Relaxed crystal structures

TmAl2 (Fd-3m), relaxed in r2SCAN:
{"group": "Fd-3m", "origin": 2, "cell": {"a": 7.755}, "sites": [["Tm", "8a", 0.125, 0.125, 0.125], ["Al", "16d", 0.5, 0.5, 0.5]]}

TmMgSn (I4/mmm), relaxed in r2SCAN:
{"group": "I4/mmm", "cell": {"a": 4.34, "c": 15.703}, "sites": [["Tm", "4e", 0, 0, 0.3324], ["Mg", "4c", 0, 0.5, 0], ["Sn", "4e", 0, 0, 0.1366]]}

Li3Tm2Ir (P4/mmm), relaxed in PBE:
{"group": "P4/mmm", "cell": {"a": 3.448, "c": 10.924}, "sites": [["Ir", "1a", 0, 0, 0], ["Tm", "2h", 0.5, 0.5, 0.146], ["Li", "2g", 0, 0, 0.3565], ["Li", "1d", 0.5, 0.5, 0.5]]}

Li6TmIr2 (P-3m1), relaxed in PBE:
{"group": "P-3m1", "cell": {"a": 4.449, "c": 8.802}, "sites": [["Tm", "1a", 0, 0, 0], ["Ir", "2d", "1/3", "2/3", 0.1244], ["Li", "2d", "2/3", "1/3", 0.2001], ["Li", "2c", 0, 0, 0.3206], ["Li", "2d", "1/3", "2/3", 0.4186]]}

Li7TmPt2 (R-3m), relaxed in r2SCAN:
{"group": "R-3m", "cell": {"a": 4.346, "c": 31.631}, "sites": [["Tm", "3a", 0, 0, 0], ["Pt", "6c", 0, 0, 0.2868], ["Li", "6c", 0, 0, 0.3965], ["Li", "6c", 0, 0, 0.0953], ["Li", "6c", 0, 0, 0.2049], ["Li", "3b", 0, 0, 0.5]]}

LiTm2Mg2Re (P4/mmm), relaxed in r2SCAN:
{"group": "P4/mmm", "cell": {"a": 3.413, "c": 11.533}, "sites": [["Re", "1a", 0, 0, 0], ["Tm", "2h", 0.5, 0.5, 0.1393], ["Mg", "2g", 0, 0, 0.3532], ["Li", "1d", 0.5, 0.5, 0.5]]}

TmRe (Pm-3m), relaxed in r2SCAN:
{"group": "Pm-3m", "cell": {"a": 3.397}, "sites": [["Re", "1a", 0, 0, 0], ["Tm", "1b", 0.5, 0.5, 0.5]]}

NaTmMg2Pb4 (I4/mmm), relaxed in r2SCAN:
{"group": "I4/mmm", "cell": {"a": 6.933, "c": 8.684}, "sites": [["Tm", "2a", 0, 0, 0], ["Na", "2b", 0, 0, 0.5], ["Mg", "4c", 0, 0.5, 0], ["Pb", "8f", 0.25, 0.25, 0.25]]}

Na3TmPb2Bi2 (Fmmm), relaxed in PBE:
{"group": "Fmmm", "cell": {"a": 10.171, "b": 9.96, "c": 8.967}, "sites": [["Tm", "4a", 0, 0, 0], ["Na", "4b", 0, 0, 0.5], ["Na", "8e", 0.25, 0.25, 0], ["Bi", "8c", 0, 0.25, 0.25], ["Pb", "8d", 0.25, 0, 0.25]]}

TmMg3TlPb3 (R-3m), relaxed in r2SCAN:
{"group": "R-3m", "cell": {"a": 7.097, "c": 14.389}, "sites": [["Tm", "3a", 0, 0, 0], ["Mg", "9e", 0.5, 0, 0], ["Tl", "3b", 0, 0, 0.5], ["Pb", "9d", 0.5, 0, 0.5]]}

TmMg3TlPb3 (P63/mmc), relaxed in r2SCAN:
{"group": "P6_3/mmc", "cell": {"a": 7.197, "c": 9.299}, "sites": [["Tm", "2a", 0, 0, 0], ["Mg", "6g", 0.5, 0, 0], ["Tl", "2c", "1/3", "2/3", 0.25], ["Pb", "6h", 0.8257, 0.6514, 0.25]]}

Li5Tm3Mg2N6 (P-3m1), relaxed in r2SCAN:
{"group": "P-3m1", "cell": {"a": 3.423, "c": 17.083}, "sites": [["Tm", "1a", 0, 0, 0], ["N", "2d", "1/3", "2/3", 0.0804], ["Mg", "2d", "2/3", "1/3", 0.1359], ["Li", "2d", "1/3", "2/3", 0.2249], ["N", "2d", "2/3", "1/3", 0.2568], ["Tm", "2c", 0, 0, 0.3354], ["N", "2d", "1/3", "2/3", 0.4186], ["Li", "2d", "2/3", "1/3", 0.4523], ["Li", "1b", 0, 0, 0.5]]}

Li5Tm3Mg2N6 (C2), relaxed in r2SCAN:
{"group": "C2", "cell": {"a": 5.954, "b": 10.346, "c": 5.691, "beta": 89.04}, "sites": [["Tm", "2a", 0, 0, 0], ["Tm", "2a", 0, 0.3391, 0], ["Tm", "2a", 0, 0.6658, 0], ["Li", "2b", 0, 0.9716, 0.5], ["Mg", "4c", 0.8097, 0.1756, 0.3818], ["Li", "4c", 0.3582, 0.9918, 0.3713], ["Li", "4c", 0.82, 0.8286, 0.3439], ["N", "4c", 0.8465, 0.1664, 0.7512], ["N", "4c", 0.3259, 0.0039, 0.7612], ["N", "4c", 0.8401, 0.837, 0.7606]]}

Li5Tm3Mg2N6 (C2/m), relaxed in r2SCAN:
{"group": "C2/m", "cell": {"a": 18.116, "b": 3.406, "c": 5.67, "beta": 89.55}, "sites": [["Tm", "2a", 0, 0, 0], ["Tm", "4i", 0.3406, 0, 0.0287], ["Li", "2c", 0, 0, 0.5], ["Mg", "4i", 0.2154, 0, 0.3645], ["Li", "4i", 0.5676, 0, 0.3659], ["Li", "4i", 0.8884, 0, 0.3719], ["N", "4i", 0.2229, 0, 0.745], ["N", "4i", 0.5533, 0, 0.7476], ["N", "4i", 0.8891, 0, 0.776]]}

Li5TmMg2Ir2 (R-3m), relaxed in PBE:
{"group": "R-3m", "cell": {"a": 4.595, "c": 29.628}, "sites": [["Tm", "3a", 0, 0, 0], ["Ir", "6c", 0, 0, 0.2967], ["Mg", "6c", 0, 0, 0.3931], ["Li", "6c", 0, 0, 0.1007], ["Li", "6c", 0, 0, 0.2091], ["Li", "3b", 0, 0, 0.5]]}

Li5TmOs2Al2 (R-3m), relaxed in PBE:
{"group": "R-3m", "cell": {"a": 4.489, "c": 29.293}, "sites": [["Tm", "3a", 0, 0, 0], ["Os", "6c", 0, 0, 0.2965], ["Al", "6c", 0, 0, 0.3891], ["Li", "6c", 0, 0, 0.0978], ["Li", "6c", 0, 0, 0.2089], ["Li", "3b", 0, 0, 0.5]]}

Li5TmMg2Ir2 (R-3m), relaxed in r2SCAN:
{"group": "R-3m", "cell": {"a": 4.581, "c": 29.526}, "sites": [["Tm", "3a", 0, 0, 0], ["Ir", "6c", 0, 0, 0.2973], ["Mg", "6c", 0, 0, 0.3923], ["Li", "6c", 0, 0, 0.1003], ["Li", "6c", 0, 0, 0.2103], ["Li", "3b", 0, 0, 0.5]]}

Li7TmPt2 (P6/mmm), relaxed in r2SCAN:
{"group": "P6/mmm", "cell": {"a": 5.27, "c": 7.15}, "sites": [["Tm", "1a", 0, 0, 0], ["Pt", "2c", "1/3", "2/3", 0], ["Li", "6i", 0.5, 0, 0.2928], ["Li", "1b", 0, 0, 0.5]]}

TmBe2Ge2 (I4/mmm), relaxed in r2SCAN:
{"group": "I4/mmm", "cell": {"a": 3.862, "c": 10.301}, "sites": [["Tm", "2a", 0, 0, 0], ["Be", "4d", 0, 0.5, 0.25], ["Ge", "4e", 0, 0, 0.3752]]}

TmAuAl4Ge2 (R-3m), relaxed in r2SCAN:
{"group": "R-3m", "cell": {"a": 4.19, "c": 30.656}, "sites": [["Tm", "3a", 0, 0, 0], ["Au", "3b", 0, 0, 0.5], ["Ge", "6c", 0, 0, 0.2789], ["Al", "6c", 0, 0, 0.4162], ["Al", "6c", 0, 0, 0.1928]]}
